Relaxed surfaces of GeNd3NaCaS4 (Cm)

Miller indices refer to the conventional cell with roughly a = 13.1 Å, b = 5.8 Å, c = 9.3 Å, beta = 135.3°. A slab's termination, or an adsorbate's site, needn't be the most stable one. Unless it was free, the lattice is the bulk crystal's, which may come from another functional.

A (010) slab (4 Ca, 4 Ge, 4 Na, 12 Nd and 16 S atoms), relaxed in r2SCAN:
40
Lattice="9.2544 0 0 0.0055 9.278 0 0 0 24.2392" pbc="T T F"
S 5.516 1.854 7.608
Ge 0.004 0.044 7.671
Nd 8.319 2.709 7.836
S 1.855 3.604 7.777
S 7.289 5.464 7.804
Na 0.922 6.44 7.813
S 3.82 7.417 7.815
Ca 6.465 8.33 7.845
Nd 2.739 0.847 7.859
Nd 4.58 4.571 7.894
S 2.716 0.814 10.648
Na 5.546 1.769 10.621
S 8.4 2.754 10.645
Nd 7.381 5.486 10.647
Nd 9.209 9.131 10.586
Ca 1.824 3.686 10.66
Ge 4.623 4.62 10.696
S 0.896 6.414 10.706
Nd 3.655 7.301 10.681
S 6.453 8.225 10.694
S 5.52 1.775 13.533
S 1.823 3.586 13.545
Ge 9.253 9.259 13.543
Nd 2.751 0.847 13.593
Nd 8.28 2.662 13.558
S 7.346 5.453 13.591
Na 0.921 6.408 13.618
S 3.775 7.393 13.594
Ca 6.454 8.325 13.58
Nd 4.579 4.492 13.653
Nd 9.21 9.21 16.345
S 2.659 0.825 16.435
Na 5.547 1.801 16.426
S 8.444 2.778 16.425
Ca 1.835 3.691 16.394
Nd 7.369 5.486 16.38
Nd 3.695 7.348 16.403
S 6.485 8.243 16.462
Ge 4.634 4.683 16.568
S 0.892 6.493 16.631

A (20-3) slab (4 Ca, 4 Ge, 4 Na, 12 Nd and 16 S atoms), relaxed in r2SCAN with the first 20 atoms held:
40
Lattice="5.8128 0 0 2.9064 14.6389 0 0 0 24.4301" pbc="T T F"
S 2.906 0.05 10.748
Ge 2.906 5.866 10.693
Ca 2.906 8.824 10.709
S 2.906 11.651 10.724
Na 5.813 0.037 10.772
Nd 2.906 2.982 10.761
S 5.813 3.021 10.77
Nd 5.813 5.938 10.787
S 5.813 8.848 10.805
Nd 5.813 11.788 10.782
Ca 2.906 0.047 13.642
Ge 5.813 11.728 13.625
S 5.813 0.07 13.737
S 2.906 2.873 13.657
Nd 5.813 3.011 13.715
Na 2.906 5.898 13.705
S 5.813 5.911 13.681
Nd 5.813 8.844 13.693
S 2.906 8.882 13.702
Nd 2.906 11.799 13.72
Ge 2.906 14.628 7.615
S 5.813 5.791 7.816
S 2.906 8.823 7.845
Nd 2.906 0.04 7.878
S 2.906 2.991 7.899
Ca 5.813 2.972 7.92
Nd 2.906 5.966 7.906
Na 5.813 8.771 7.896
Nd 2.906 11.691 7.933
S 5.813 11.803 7.89
Nd 5.813 0.021 16.508
Nd 2.906 3.017 16.518
Ca 5.813 5.917 16.458
Nd 2.906 8.835 16.46
S 2.906 0.135 16.611
Ge 5.813 2.925 16.608
S 5.813 8.707 16.588
S 2.906 11.691 16.619
Na 5.813 11.765 16.57
S 2.906 5.993 16.688

A (20-3) slab (4 Ca, 4 Ge, 4 Na, 12 Nd and 16 S atoms), relaxed in r2SCAN with the first 20 atoms held:
40
Lattice="5.8128 0 0 2.9064 14.6389 0 0 0 24.4301" pbc="T T F"
S 2.906 0.05 10.748
Ge 2.906 5.866 10.693
Ca 2.906 8.824 10.709
S 2.906 11.651 10.724
Na 5.813 0.037 10.772
Nd 2.906 2.982 10.761
S 5.813 3.021 10.77
Nd 5.813 5.938 10.787
S 5.813 8.848 10.805
Nd 5.813 11.788 10.782
Ca 2.906 0.047 13.642
Ge 5.813 11.728 13.625
S 5.813 0.07 13.737
S 2.906 2.873 13.657
Nd 5.813 3.011 13.715
Na 2.906 5.898 13.705
S 5.813 5.911 13.681
Nd 5.813 8.844 13.693
S 2.906 8.882 13.702
Nd 2.906 11.799 13.72
Ge 2.906 14.607 7.519
S 5.813 5.785 7.819
S 2.906 8.817 7.849
Nd 2.906 0.044 7.901
S 2.906 2.983 7.903
Ca 5.813 2.964 7.908
Nd 2.906 5.967 7.906
Na 5.813 8.776 7.897
Nd 2.906 11.699 7.923
S 5.813 11.787 7.907
Nd 5.813 0.027 16.512
Nd 2.906 3.019 16.509
Ca 5.813 5.914 16.46
Nd 2.906 8.836 16.462
S 2.906 0.131 16.598
Ge 5.813 2.921 16.615
S 5.813 8.706 16.589
S 2.906 11.687 16.617
Na 5.813 11.771 16.571
S 2.906 5.995 16.687

A (40-1) slab (4 Ca, 4 Ge, 4 Na, 12 Nd and 16 S atoms), relaxed in r2SCAN with the first 20 atoms held:
40
Lattice="5.8128 0 0 2.9064 14.6634 0 0 0 24.4567" pbc="T T F"
S 5.813 0.082 10.716
S 2.906 2.979 10.688
Nd 5.813 2.97 10.726
Nd 2.906 5.925 10.703
Nd 5.813 8.862 10.698
Na 2.906 11.78 10.744
S 5.813 11.756 10.731
Ca 5.813 14.65 10.74
S 5.813 5.866 10.841
Ge 2.906 8.768 10.77
Nd 5.813 0.059 13.626
S 2.906 5.941 13.644
S 5.813 8.839 13.616
Nd 5.813 11.784 13.631
Na 2.906 2.976 13.672
S 5.813 2.952 13.659
Ca 5.813 5.846 13.667
Nd 2.906 8.83 13.654
Ge 5.813 14.627 13.698
S 2.906 11.726 13.769
S 2.906 11.748 7.647
Ge 5.813 2.826 7.791
S 5.813 8.986 7.79
Nd 2.906 3.052 7.862
S 2.906 5.881 7.867
Na 5.813 5.903 7.867
Ca 2.906 8.732 7.857
S 5.813 14.592 7.861
Nd 5.813 0.005 7.958
Nd 5.813 11.738 8
Nd 5.813 2.955 16.445
Nd 2.906 0.012 16.491
Nd 2.906 5.923 16.497
S 2.906 8.822 16.49
Ca 2.906 11.619 16.528
S 5.813 11.823 16.525
Na 5.813 8.814 16.581
S 2.906 14.61 16.594
S 2.906 2.891 16.72
Ge 5.813 5.76 16.694

A (001) slab (2 Ca, 2 Ge, 2 Na, 6 Nd and 8 S atoms), relaxed in r2SCAN with the first 8 atoms held:
20
Lattice="5.8128 0 0 2.9064 6.5542 0 0 0 27.3194" pbc="T T F"
Nd 5.813 4.023 11.681
S 2.906 4.062 11.672
Na 2.906 1.394 13.009
S 5.813 1.395 12.982
S 5.813 5.222 14.32
Nd 2.906 5.371 14.31
Ca 5.813 2.687 15.571
S 2.906 2.751 15.646
S 2.906 5.106 7.708
Nd 5.813 5.101 7.831
S 5.813 2.708 9.092
Ca 2.906 2.779 9.203
Ge 5.813 6.553 10.165
Nd 5.813 0.093 10.329
Ge 5.813 0.013 16.877
Nd 2.906 0.094 17.09
S 5.813 4.038 18.117
Nd 2.906 3.915 18.159
S 2.906 1.537 19.447
Na 5.813 1.577 19.452
